Relaxed surfaces of Ga2SeTe (R3m)

Miller indices refer to the conventional cell with roughly a = 3.9 Å, c = 25.6 Å. A slab's termination, or an adsorbate's site, needn't be the most stable one. Unless it was free, the lattice is the bulk crystal's, which may come from another functional.

A (0001) slab (4 Ga, 2 Se and 2 Te atoms), relaxed in r2SCAN with the first 4 atoms held:
8
Lattice="3.955 0 0 -1.9775 3.4252 0 0 0 27.5405" pbc="T T F"
Ga 0 2.283 10.863
Se 1.978 1.142 11.936
Te 0 2.283 15.605
Ga 1.978 1.142 16.91
Te 0 0 7.128
Ga 0 2.283 8.436
Ga 1.978 1.142 19.337
Se 0 0 20.403

A (11-20) slab (14 Ga, 7 Se and 7 Te atoms), relaxed in r2SCAN:
28
Lattice="6.8503 0 0 2.2834 8.4747 0 0 0 26.1251" pbc="T T F"
Te 6.674 7.501 6.645
Se 2.335 3.585 7.336
Ga 6.484 0.176 7.356
Ga 7.198 2.47 7.683
Te 3.428 7.168 8.928
Ga 5.763 8.457 8.948
Ga 3.425 2.401 9.161
Se 5.699 3.538 9.293
Te 6.855 7.069 10.976
Ga 2.295 8.366 11.061
Ga 6.884 2.332 11.165
Se 2.303 3.393 11.175
Ga 3.438 2.266 13.063
Se 5.708 3.4 13.063
Te 3.441 7.05 13.063
Ga 5.768 8.315 13.063
Ga 6.884 2.332 14.96
Se 2.303 3.393 14.95
Te 6.855 7.069 15.149
Ga 2.295 8.366 15.064
Se 5.699 3.538 16.832
Ga 3.425 2.401 16.965
Te 3.428 7.168 17.197
Ga 5.763 8.457 17.177
Ga 7.198 2.47 18.442
Ga 6.484 0.176 18.769
Se 2.335 3.585 18.789
Te 6.674 7.501 19.48

A (0 1 -1 11) slab (14 Ga, 7 Se and 7 Te atoms), relaxed in r2SCAN with the first 16 atoms held:
28
Lattice="3.955 0 0 1.9775 15.1508 0 0 0 31.0162" pbc="T T F"
Se 3.955 4.804 12.391
Ga 3.955 13.265 12.683
Ga 3.955 2.311 12.779
Te 3.955 10.642 12.878
Se 1.978 1.965 14.307
Ga 1.978 10.426 14.599
Ga 3.955 14.623 14.695
Te 1.978 7.803 14.794
Se 1.978 14.277 16.223
Ga 3.955 7.587 16.514
Ga 1.978 11.784 16.61
Te 3.955 4.964 16.709
Se 3.955 11.438 18.139
Ga 1.978 4.748 18.43
Ga 3.955 8.945 18.526
Te 1.978 2.125 18.625
Te 3.955 4.967 7.032
Ga 1.978 4.33 8.471
Te 1.978 1.614 9.014
Ga 3.955 1.117 10.677
Ga 1.978 4.819 10.858
Te 1.978 13.615 10.94
Se 1.978 8.668 20.008
Ga 3.955 2.558 20.362
Ga 1.978 6.198 20.41
Se 3.955 6.047 21.898
Ga 3.955 3.627 22.602
Se 1.978 3.132 23.833

A (1 0 -1 10) slab (14 Ga, 7 Se and 7 Te atoms), relaxed in r2SCAN with the first 13 atoms held:
28
Lattice="3.955 0 0 0 14.2188 0 0 0 29.0067" pbc="T T F"
Ga 1.978 1.913 11.394
Te 1.978 10.24 11.669
Ga 1.978 0.466 13.343
Se 1.978 6.219 13.254
Ga 0 4.663 13.436
Te 0 12.99 13.711
Se 0 8.97 15.296
Ga 0 3.217 15.384
Ga 1.978 7.413 15.477
Te 1.978 1.522 15.752
Se 1.978 11.72 17.337
Ga 1.978 5.967 17.426
Ga 0 10.164 17.519
Se 0 12.236 7.31
Ga 1.978 10.815 7.934
Se 1.978 0.808 9.173
Te 0 7.226 9.175
Ga 1.978 8.8 9.351
Ga 0 13.514 9.476
Se 0 3.47 11.232
Ga 0 11.934 11.321
Te 0 4.284 17.822
Se 0 0.435 19.215
Ga 1.978 13.316 19.301
Ga 0 8.738 19.49
Te 1.978 7.059 19.901
Ga 1.978 11.565 21
Te 0 10.073 21.905
